Relaxed structures: MgY2HfO6

One point defect at a time was put into MgY2HfO6: O vacancy (site 3 of 3); Mg vacancy; Y vacancy. The perfect cell has 40 atoms. Its lattice was held, and the atoms relaxed.

MgY2HfO6 (P21/c), relaxed in r2SCAN:
{"group": "P2_1/c", "cell": {"a": 5.396, "b": 5.675, "c": 9.49, "beta": 123.62}, "sites": [["Hf", "2d", 0.5, 0, 0.5], ["Mg", "2a", 0, 0, 0], ["O", "4e", 0.1296, 0.1942, 0.4373], ["O", "4e", 0.2369, 0.6986, 0.4293], ["O", "4e", 0.381, 0.0548, 0.2527], ["Y", "4e", 0.2247, 0.0628, 0.7465]]}

A neutral O vacancy (site 3 of 3) in MgY2HfO6 (P21/c), 40-atom cell, relaxed in r2SCAN:
39
Lattice="5.3961 5.6745 0.0314 5.3961 -5.6745 0.0314 -0.0963 0 -7.9031" pbc="T T T"
Mg -0.088 -0.004 -7.896
Hf 7.974 2.84 -7.847
O 4.27 -3.922 -7.427
O 3.626 -1.13 -7.349
O 9.058 -1.123 -7.274
O 4.269 1.729 -7.344
Y 5.219 -2.492 -5.956
O 7.342 -3.136 -5.896
O 0.627 -0.307 -5.913
O 5.992 -0.324 -5.864
Y 2.75 0.37 -5.885
O 7.314 2.51 -5.908
Y 5.192 3.192 -5.874
Y 8.116 0.34 -5.841
O 4.289 -3.968 -4.517
O 4.3 1.703 -4.451
O 3.663 -1.115 -4.423
O 9.069 -1.093 -4.38
Hf 5.354 -5.653 -3.933
Mg 8.042 -2.835 -3.881
Hf 5.334 -0.034 -3.904
Mg 8.03 2.829 -3.938
O 7.008 1.077 -3.452
O 1.618 1.106 -3.447
O 6.369 3.949 -3.42
O 6.389 -1.719 -3.323
Y 2.551 -0.349 -1.979
Y 7.979 -0.325 -1.962
O 4.67 0.31 -1.959
Y 5.521 2.481 -1.956
Y 5.502 -3.196 -1.87
O 10.105 0.311 -1.943
O 3.388 3.168 -1.923
O 1.664 1.133 -0.529
O 7.039 1.132 -0.52
O 6.449 3.953 -0.503
O 6.434 -1.737 -0.425
Mg 5.387 0.001 0.025
Hf 2.724 2.846 0.013

A neutral O vacancy (site 3 of 3) in MgY2HfO6 (P21/c), 40-atom cell, relaxed in PBEsol:
39
Lattice="5.3742 5.6556 0.0343 5.3742 -5.6556 0.0343 -0.1003 0 -7.8796" pbc="T T T"
Mg -0.092 -0.007 -7.867
Hf 2.623 2.844 -7.857
Hf 7.924 2.827 -7.82
O 4.25 -3.903 -7.422
O 3.599 -1.126 -7.338
O 4.247 1.72 -7.295
O 9.024 -1.12 -7.217
Y 5.189 -2.481 -5.959
O 7.296 -3.133 -5.867
O 0.638 -0.316 -5.896
Y 2.745 0.372 -5.876
O 7.272 2.491 -5.895
O 5.971 -0.332 -5.842
Y 8.077 0.34 -5.801
Y 5.166 3.183 -5.835
O 4.269 -3.96 -4.533
O 3.647 -1.116 -4.435
O 9.025 -1.085 -4.353
O 4.279 1.696 -4.431
Hf 5.335 -5.627 -3.922
Mg 8.004 -2.826 -3.859
Hf 5.305 -0.047 -3.886
Mg 8.012 2.817 -3.905
O 6.982 1.065 -3.453
O 1.605 1.111 -3.41
O 6.337 3.933 -3.418
O 6.364 -1.71 -3.278
Y 2.531 -0.343 -1.967
Y 7.947 -0.32 -1.964
O 4.631 0.319 -1.952
Y 5.505 2.472 -1.965
O 10.058 0.317 -1.935
O 3.388 3.171 -1.905
Y 5.493 -3.193 -1.843
O 1.661 1.131 -0.525
O 6.999 1.131 -0.541
O 6.422 3.944 -0.522
O 6.406 -1.735 -0.41
Mg 5.363 0.004 0.022

A neutral Mg vacancy in MgY2HfO6 (P21/c), 40-atom cell, spin-polarized, relaxed in r2SCAN:
39
Lattice="5.3961 5.6745 0.0314 5.3961 -5.6745 0.0314 -0.0963 0 -7.9031" pbc="T T T"
O 4.242 -3.961 -7.321
O 9.031 -1.123 -7.261
O 4.245 1.716 -7.342
O 3.665 -1.155 -7.247
O 7.221 2.477 -6.017
O 7.306 -3.148 -5.911
Y 5.163 -2.477 -5.865
O 0.609 -0.316 -5.912
O 6.002 -0.313 -5.869
Y 2.719 0.38 -5.889
Y 5.167 3.206 -5.906
Y 8.132 0.423 -5.754
O 4.338 -4.003 -4.486
O 9.069 -1.101 -4.355
O 3.672 -1.01 -4.373
O 4.319 1.737 -4.444
Hf -0.048 0 -3.952
Hf 5.348 0 -3.92
Mg 2.65 2.837 -3.936
O 7.024 1.01 -3.467
O 1.627 1.101 -3.485
O 6.377 -1.737 -3.396
O 6.358 4.003 -3.354
Y 2.563 -0.423 -2.087
Y 7.976 -0.38 -1.951
O 4.694 0.313 -1.971
Y 5.533 2.477 -1.975
Y 5.529 -3.206 -1.935
O 10.087 0.316 -1.928
O 3.39 3.148 -1.929
O 3.475 -2.477 -1.824
O 1.665 1.123 -0.58
O 7.031 1.155 -0.594
O 6.45 -1.716 -0.499
O 6.454 3.961 -0.519
Hf 2.698 -2.837 0.016
Mg 0 0 0
Mg 5.396 0 0.031
Hf 2.698 2.837 0.016

A neutral Mg vacancy in MgY2HfO6 (P21/c), 40-atom cell, spin-polarized, relaxed in PBEsol:
39
Lattice="5.3742 5.6556 0.0343 5.3742 -5.6556 0.0343 -0.1003 0 -7.8796" pbc="T T T"
O 4.216 -3.954 -7.278
O 4.214 1.7 -7.296
O 3.65 -1.158 -7.197
O 8.995 -1.126 -7.205
O 7.168 2.455 -6.003
O 7.251 -3.149 -5.894
O 0.617 -0.326 -5.893
Y 2.718 0.376 -5.852
Y 5.14 3.196 -5.884
Y 5.117 -2.466 -5.826
O 5.984 -0.322 -5.848
Y 8.097 0.438 -5.711
O 4.309 -3.994 -4.478
O 3.647 -1.009 -4.358
O 4.298 1.736 -4.434
O 9.028 -1.1 -4.335
Hf -0.05 0 -3.94
Hf 5.324 0 -3.906
Mg 2.637 2.828 -3.923
O 7.001 1.009 -3.453
O 1.62 1.1 -3.476
O 6.35 -1.736 -3.377
O 6.339 3.994 -3.333
Y 2.551 -0.438 -2.1
Y 7.93 -0.376 -1.959
O 4.664 0.322 -1.963
Y 5.531 2.466 -1.985
Y 5.508 -3.196 -1.927
O 10.031 0.326 -1.918
O 3.397 3.149 -1.917
O 3.48 -2.455 -1.808
O 1.653 1.126 -0.606
O 6.998 1.158 -0.614
O 6.434 -1.7 -0.515
O 6.432 3.954 -0.533
Hf 2.687 -2.828 0.017
Mg 0 0 0
Mg 5.374 0 0.034
Hf 2.687 2.828 0.017

A neutral Y vacancy in MgY2HfO6 (P21/c), 40-atom cell, spin-polarized, relaxed in r2SCAN:
39
Lattice="5.3961 5.6745 0.0314 5.3961 -5.6745 0.0314 -0.0963 0 -7.9031" pbc="T T T"
Hf 2.588 -2.729 -7.837
Mg 5.329 -0.097 -7.831
O 3.482 -0.943 -7.581
O 4.141 -4.122 -7.471
O 4.269 1.74 -7.448
O 9.042 -1.147 -7.253
Y 5.168 3.161 -5.962
O 0.615 -0.289 -5.877
O 5.993 -0.178 -5.924
Y 2.772 0.307 -5.913
O 7.357 2.612 -5.888
O 7.645 -3.164 -5.829
Y 8.095 0.356 -5.839
O 4.303 1.713 -4.491
O 9.08 -1.083 -4.364
O 4.169 -4.039 -4.32
O 3.512 -0.943 -4.239
Mg 2.625 -2.754 -3.963
Hf 5.364 -0.154 -4.036
Mg 2.666 2.829 -3.875
Hf 5.414 5.581 -3.876
O 7.024 1.087 -3.494
O 1.556 1.148 -3.383
O 6.45 -1.7 -3.324
O 6.375 3.93 -3.308
Y 2.699 -0.313 -1.969
Y 7.92 -0.346 -2.001
O 4.8 0.29 -2
Y 5.478 -3.195 -1.945
O 3.348 -2.528 -1.924
O 10.059 0.307 -1.931
Y 5.515 2.401 -1.909
O 3.411 3.127 -1.931
O 6.496 -1.684 -0.591
O 7.125 1.138 -0.485
O 1.6 1.164 -0.518
O 6.354 3.871 -0.402
Hf 8.061 -2.811 -0.003
Mg 5.419 5.611 0.024

A neutral Y vacancy in MgY2HfO6 (P21/c), 40-atom cell, spin-polarized, relaxed in PBEsol:
39
Lattice="5.3742 5.6556 0.0343 5.3742 -5.6556 0.0343 -0.1003 0 -7.8796" pbc="T T T"
Hf 2.604 -2.757 -7.801
Mg 5.294 -0.088 -7.812
Mg 5.272 5.628 -7.837
O 3.444 -0.924 -7.575
O 4.281 1.739 -7.462
O 4.088 -4.099 -7.387
O 8.989 -1.134 -7.225
Y 5.119 3.169 -5.951
O 0.617 -0.317 -5.866
O 5.985 -0.182 -5.903
Y 2.731 0.29 -5.898
O 2.322 2.457 -5.865
O 7.283 2.597 -5.864
Y 8.114 0.393 -5.798
O 9.061 -1.12 -4.371
O 4.359 1.707 -4.421
O 4.132 -4.069 -4.328
O 3.489 -0.933 -4.231
Mg 2.632 -2.762 -3.953
Hf 5.34 -0.163 -4.017
Mg 2.664 2.811 -3.882
Hf 5.371 5.596 -3.879
O 6.976 1.081 -3.462
O 1.56 1.149 -3.376
O 6.438 -1.692 -3.285
O 6.372 3.948 -3.262
Y 2.632 -0.35 -1.957
Y 7.895 -0.342 -1.973
O 4.74 0.292 -2.004
Y 5.461 -3.198 -1.931
O 3.349 -2.534 -1.918
O 10.021 0.304 -1.919
Y 5.49 2.411 -1.9
O 3.398 3.139 -1.909
O 6.466 -1.665 -0.599
O 1.583 1.168 -0.54
O 7.024 1.157 -0.532
O 6.333 3.875 -0.407
Hf 8.007 -2.801 0.038
